Relaxed structures from a DFT study of atomic H adsorbed on Si-terminated MnP-type RhSi(011) (axes b < a < c)

They can include metastable forms and reference structures, such as a clean host or a free molecule. Learned potentials proposed many of the starting structures, and made any amorphous part.

A slab (HRh48Si48), relaxed in rev-vdW-DF2 with the first 48 atoms held:
97
Lattice="13.2151 0 0 -5.5688 11.9845 0 0 0 22.5" pbc="T T F"
Si 12.645 1.027 6
Si 5.431 1.414 6
Si 7.949 4.023 6
Si 0.735 4.41 6
Si 3.253 7.019 6
Si 9.255 7.406 6
Si -1.443 10.016 6
Si 4.559 10.403 6
Rh 10.353 0.718 6.726
Rh 1.421 2.201 6.726
Rh 5.657 3.714 6.726
Rh 9.94 5.197 6.726
Rh 0.961 6.71 6.726
Rh 5.244 8.194 6.726
Rh -3.735 9.707 6.726
Rh 0.548 11.19 6.726
Rh 3.475 0.243 6.992
Rh 7.711 1.756 6.992
Rh -1.221 3.239 6.992
Rh 3.015 4.752 6.992
Rh 7.298 6.235 6.992
Rh -1.681 7.748 6.992
Rh 2.602 9.231 6.992
Rh 6.838 10.744 6.992
Si 3.701 2.543 7.718
Si 9.702 2.93 7.718
Si -0.995 5.539 7.718
Si 5.006 5.926 7.718
Si 7.524 8.535 7.718
Si 0.31 8.922 7.718
Si 2.828 11.531 7.718
Si -4.386 11.918 7.718
Si 0.161 2.173 8.795
Si 6.162 2.559 8.795
Si 8.68 5.169 8.795
Si 1.466 5.556 8.795
Si 3.984 8.165 8.795
Si -3.23 8.552 8.795
Si -0.712 11.161 8.795
Si 5.289 11.548 8.795
Rh 6.848 0.35 9.521
Rh 11.084 1.863 9.521
Rh 2.152 3.346 9.521
Rh 6.388 4.859 9.521
Rh -2.544 6.343 9.521
Rh 1.692 7.856 9.521
Rh 5.975 9.339 9.521
Rh -3.004 10.852 9.521
Rh 4.225 1.395 9.731
Rh 8.441 2.919 9.732
Rh -0.472 4.391 9.727
Rh 3.741 5.923 9.727
Rh 8.047 7.387 9.731
Rh -0.954 8.914 9.722
Rh 3.352 10.382 9.711
Rh 7.567 11.909 9.731
Si 9.123 0.703 10.485
Si 1.93 1.081 10.479
Si 4.426 3.71 10.474
Si 10.447 4.083 10.488
Si -0.261 6.713 10.481
Si 5.748 7.077 10.477
Si 8.249 9.697 10.48
Si 1.059 10.068 10.472
Si 5.621 0.45 11.675
Si 11.703 0.797 11.667
Si 0.913 3.449 11.657
Si 7.016 3.787 11.666
Si 9.446 6.458 11.669
Si 2.256 6.824 11.723
Si 4.741 9.462 11.655
Si -2.382 9.771 11.661
Rh 3.008 4.582 12.243
Rh -1.668 7.559 12.233
Rh 2.452 9.175 12.207
Rh 3.316 0.165 12.253
Rh 7.704 1.57 12.262
Rh -1.39 3.164 12.259
Rh 7.136 6.164 12.251
Rh 6.839 10.57 12.261
Rh 0.312 5.611 12.448
Rh 0.72 1.167 12.502
Rh 5.014 2.641 12.49
Rh 9.236 4.174 12.508
Rh 4.528 7.163 12.49
Rh 8.837 8.633 12.498
Rh -0.166 10.124 12.463
Rh 4.142 11.635 12.506
Si 9.931 1.953 13.044
Si 2.716 2.349 13.032
Si 5.233 4.953 13.023
Si 6.526 8.336 13.036
Si -4.147 10.938 13.039
Si -1.972 5.357 13.068
Si 1.831 11.295 13.062
Si 0.55 7.932 13.3
H 0.781 7.78 14.78

A slab (HRh48Si48), relaxed in rev-vdW-DF2 with the first 48 atoms held:
97
Lattice="13.2151 0 0 -5.5688 11.9845 0 0 0 22.5" pbc="T T F"
Si 12.645 1.027 6
Si 5.431 1.414 6
Si 7.949 4.023 6
Si 0.735 4.41 6
Si 3.253 7.019 6
Si 9.255 7.406 6
Si -1.443 10.016 6
Si 4.559 10.403 6
Rh 10.353 0.718 6.726
Rh 1.421 2.201 6.726
Rh 5.657 3.714 6.726
Rh 9.94 5.197 6.726
Rh 0.961 6.71 6.726
Rh 5.244 8.194 6.726
Rh -3.735 9.707 6.726
Rh 0.548 11.19 6.726
Rh 3.475 0.243 6.992
Rh 7.711 1.756 6.992
Rh -1.221 3.239 6.992
Rh 3.015 4.752 6.992
Rh 7.298 6.235 6.992
Rh -1.681 7.748 6.992
Rh 2.602 9.231 6.992
Rh 6.838 10.744 6.992
Si 3.701 2.543 7.718
Si 9.702 2.93 7.718
Si -0.995 5.539 7.718
Si 5.006 5.926 7.718
Si 7.524 8.535 7.718
Si 0.31 8.922 7.718
Si 2.828 11.531 7.718
Si -4.386 11.918 7.718
Si 0.161 2.173 8.795
Si 6.162 2.559 8.795
Si 8.68 5.169 8.795
Si 1.466 5.556 8.795
Si 3.984 8.165 8.795
Si -3.23 8.552 8.795
Si -0.712 11.161 8.795
Si 5.289 11.548 8.795
Rh 6.848 0.35 9.521
Rh 11.084 1.863 9.521
Rh 2.152 3.346 9.521
Rh 6.388 4.859 9.521
Rh -2.544 6.343 9.521
Rh 1.692 7.856 9.521
Rh 5.975 9.339 9.521
Rh -3.004 10.852 9.521
Rh 4.224 1.394 9.733
Rh 8.445 2.92 9.735
Rh -0.473 4.393 9.737
Rh 3.747 5.919 9.736
Rh 8.044 7.386 9.727
Rh -0.949 8.914 9.734
Rh 3.353 10.396 9.749
Rh 7.569 11.897 9.755
Si 9.135 0.712 10.481
Si 1.936 1.085 10.482
Si 4.43 3.705 10.483
Si 10.451 4.083 10.491
Si -0.269 6.705 10.485
Si 5.757 7.071 10.474
Si 8.262 9.688 10.476
Si 1.058 10.07 10.49
Si 11.719 0.835 11.636
Si 4.732 9.447 11.629
Si 5.625 0.465 11.664
Si 0.928 3.477 11.666
Si 7.023 3.784 11.661
Si 9.444 6.475 11.663
Si 2.313 6.797 11.665
Si -2.379 9.799 11.667
Rh 3.323 0.177 12.275
Rh 7.739 1.565 12.255
Rh -1.372 3.18 12.287
Rh 3.027 4.586 12.271
Rh 7.146 6.158 12.254
Rh -1.684 7.591 12.272
Rh 2.448 9.165 12.283
Rh 6.774 10.598 12.358
Rh 0.725 1.18 12.496
Rh 5.031 2.641 12.501
Rh 9.243 4.174 12.51
Rh 0.32 5.649 12.506
Rh 4.546 7.163 12.495
Rh 8.82 8.658 12.509
Rh -0.151 10.164 12.511
Rh 4.171 11.633 12.587
Si 2.723 2.356 13.039
Si 5.255 4.946 13.041
Si -1.982 5.359 13.047
Si 6.537 8.317 13.04
Si -4.151 10.954 13.042
Si 9.95 1.972 13.065
Si 0.548 7.95 13.052
Si 1.847 11.336 13.062
H 5.612 11.081 13.569

A slab (HRh48Si48), relaxed in rev-vdW-DF2 with the first 48 atoms held:
97
Lattice="13.2151 0 0 -5.5688 11.9845 0 0 0 22.5" pbc="T T F"
Si 12.645 1.027 6
Si 5.431 1.414 6
Si 7.949 4.023 6
Si 0.735 4.41 6
Si 3.253 7.019 6
Si 9.255 7.406 6
Si -1.443 10.016 6
Si 4.559 10.403 6
Rh 10.353 0.718 6.726
Rh 1.421 2.201 6.726
Rh 5.657 3.714 6.726
Rh 9.94 5.197 6.726
Rh 0.961 6.71 6.726
Rh 5.244 8.194 6.726
Rh -3.735 9.707 6.726
Rh 0.548 11.19 6.726
Rh 3.475 0.243 6.992
Rh 7.711 1.756 6.992
Rh -1.221 3.239 6.992
Rh 3.015 4.752 6.992
Rh 7.298 6.235 6.992
Rh -1.681 7.748 6.992
Rh 2.602 9.231 6.992
Rh 6.838 10.744 6.992
Si 3.701 2.543 7.718
Si 9.702 2.93 7.718
Si -0.995 5.539 7.718
Si 5.006 5.926 7.718
Si 7.524 8.535 7.718
Si 0.31 8.922 7.718
Si 2.828 11.531 7.718
Si -4.386 11.918 7.718
Si 0.161 2.173 8.795
Si 6.162 2.559 8.795
Si 8.68 5.169 8.795
Si 1.466 5.556 8.795
Si 3.984 8.165 8.795
Si -3.23 8.552 8.795
Si -0.712 11.161 8.795
Si 5.289 11.548 8.795
Rh 6.848 0.35 9.521
Rh 11.084 1.863 9.521
Rh 2.152 3.346 9.521
Rh 6.388 4.859 9.521
Rh -2.544 6.343 9.521
Rh 1.692 7.856 9.521
Rh 5.975 9.339 9.521
Rh -3.004 10.852 9.521
Rh 4.223 1.397 9.737
Rh 8.443 2.923 9.736
Rh -0.475 4.39 9.727
Rh 3.747 5.918 9.734
Rh 8.049 7.4 9.75
Rh 3.351 10.382 9.733
Rh 7.573 11.908 9.734
Rh -0.95 8.9 9.755
Si 9.126 0.708 10.483
Si 1.931 1.087 10.49
Si 4.427 3.708 10.485
Si 10.453 4.075 10.474
Si -0.257 6.691 10.476
Si 5.754 7.074 10.49
Si 8.262 9.7 10.481
Si 1.063 10.074 10.482
Si 9.428 6.449 11.63
Si -2.369 9.823 11.636
Si 5.624 0.481 11.666
Si 11.719 0.789 11.661
Si 0.924 3.479 11.663
Si 7.009 3.801 11.665
Si 2.317 6.803 11.667
Si 4.752 9.453 11.664
Rh 3.324 0.184 12.285
Rh 7.723 1.589 12.271
Rh -1.374 3.163 12.255
Rh 3.012 4.595 12.271
Rh 7.144 6.169 12.283
Rh 2.45 9.166 12.275
Rh 6.866 10.554 12.254
Rh -1.745 7.602 12.36
Rh 0.723 1.178 12.509
Rh 5.016 2.653 12.506
Rh 9.242 4.166 12.495
Rh 0.301 5.662 12.509
Rh 4.545 7.168 12.511
Rh -0.148 10.169 12.496
Rh 4.158 11.629 12.501
Rh 8.867 8.637 12.586
Si 9.951 1.95 13.041
Si 2.714 2.362 13.047
Si -1.983 5.321 13.041
Si 0.545 7.958 13.042
Si 1.85 11.344 13.039
Si 5.244 4.954 13.052
Si 6.544 8.34 13.061
Si -4.138 10.96 13.063
H -2.908 8.081 13.569

A slab (HRh48Si48), relaxed in rev-vdW-DF2 with the first 48 atoms held:
97
Lattice="13.2151 0 0 -5.5688 11.9845 0 0 0 22.5" pbc="T T F"
Si 12.645 1.027 6
Si 5.431 1.414 6
Si 7.949 4.023 6
Si 0.735 4.41 6
Si 3.253 7.019 6
Si 9.255 7.406 6
Si -1.443 10.016 6
Si 4.559 10.403 6
Rh 10.353 0.718 6.726
Rh 1.421 2.201 6.726
Rh 5.657 3.714 6.726
Rh 9.94 5.197 6.726
Rh 0.961 6.71 6.726
Rh 5.244 8.194 6.726
Rh -3.735 9.707 6.726
Rh 0.548 11.19 6.726
Rh 3.475 0.243 6.992
Rh 7.711 1.756 6.992
Rh -1.221 3.239 6.992
Rh 3.015 4.752 6.992
Rh 7.298 6.235 6.992
Rh -1.681 7.748 6.992
Rh 2.602 9.231 6.992
Rh 6.838 10.744 6.992
Si 3.701 2.543 7.718
Si 9.702 2.93 7.718
Si -0.995 5.539 7.718
Si 5.006 5.926 7.718
Si 7.524 8.535 7.718
Si 0.31 8.922 7.718
Si 2.828 11.531 7.718
Si -4.386 11.918 7.718
Si 0.161 2.173 8.795
Si 6.162 2.559 8.795
Si 8.68 5.169 8.795
Si 1.466 5.556 8.795
Si 3.984 8.165 8.795
Si -3.23 8.552 8.795
Si -0.712 11.161 8.795
Si 5.289 11.548 8.795
Rh 6.848 0.35 9.521
Rh 11.084 1.863 9.521
Rh 2.152 3.346 9.521
Rh 6.388 4.859 9.521
Rh -2.544 6.343 9.521
Rh 1.692 7.856 9.521
Rh 5.975 9.339 9.521
Rh -3.004 10.852 9.521
Rh 4.226 1.407 9.749
Rh -0.472 4.39 9.733
Rh 3.749 5.916 9.734
Rh 8.046 7.389 9.737
Rh -0.949 8.915 9.737
Rh 3.349 10.382 9.727
Rh 7.57 11.91 9.734
Rh 8.442 2.908 9.755
Si 9.135 0.699 10.476
Si 1.931 1.082 10.49
Si 4.439 3.708 10.481
Si 10.455 4.081 10.483
Si -0.266 6.701 10.483
Si 5.755 7.079 10.491
Si 8.25 9.701 10.485
Si 1.061 10.067 10.474
Si 5.605 0.458 11.63
Si 7.024 3.831 11.635
Si 11.709 0.81 11.667
Si 0.929 3.461 11.664
Si 9.447 6.473 11.666
Si 2.328 6.78 11.661
Si 4.748 9.471 11.663
Si -2.383 9.793 11.665
Rh 3.321 0.176 12.283
Rh -1.373 3.174 12.275
Rh 3.043 4.561 12.254
Rh 7.148 6.177 12.286
Rh -1.669 7.582 12.271
Rh 2.45 9.154 12.254
Rh 6.835 10.587 12.272
Rh 7.648 1.609 12.358
Rh 0.723 1.176 12.511
Rh 9.244 4.177 12.497
Rh 0.335 5.637 12.501
Rh 4.547 7.17 12.51
Rh 8.84 8.646 12.506
Rh -0.15 10.159 12.495
Rh 4.125 11.654 12.509
Rh 5.045 2.645 12.586
Si 9.937 1.966 13.042
Si -1.973 5.352 13.039
Si 0.559 7.942 13.041
Si 6.538 8.355 13.047
Si 1.842 11.313 13.04
Si 2.721 2.348 13.061
Si 5.255 4.968 13.065
Si -4.148 10.946 13.051
H 6.482 2.081 13.569
